Relaxed surfaces of HfZrC2 (R-3m)

Miller indices refer to the conventional cell with roughly a = 3.3 Å, c = 16.2 Å. A slab's termination, or an adsorbate's site, needn't be the most stable one. Unless it was free, the lattice is the bulk crystal's, which may come from another functional.

A (10-14) slab with H added as an adsorbate (C16HHf8Zr8), relaxed in RPBE with the first 16 atoms held:
33
Lattice="0 6.654 0 -6.6545 0 0 0 0 22.0771" pbc="T T F"
Zr -4.991 1.662 6.34
Zr -1.664 1.662 6.34
C -3.327 3.345 6.253
C 0 3.345 6.253
C -3.327 6.636 6.264
C 0 6.636 6.264
Hf -4.991 4.993 6.363
Hf -1.664 4.993 6.363
Hf -3.327 0.002 8.63
Hf 0 0.002 8.63
C -4.991 1.65 8.61
C -1.664 1.65 8.61
Zr -3.327 3.325 8.633
Zr 0 3.325 8.633
C -4.991 5.005 8.602
C -1.664 5.005 8.602
Hf -4.991 1.661 10.922
Hf -1.664 1.662 10.941
Zr -4.991 4.989 10.938
Zr -1.664 4.996 10.94
C -3.327 0.011 10.978
C 0 0.011 10.978
C -3.322 3.316 10.992
C -0.005 3.316 10.992
Zr -6.627 0.024 13.217
Zr -3.355 0.024 13.217
Hf -6.628 3.294 13.205
Hf -3.354 3.294 13.205
C -4.991 1.663 13.311
C -1.664 1.667 13.311
C -4.991 4.961 13.322
C -1.664 4.944 13.394
H -1.664 5.285 14.474
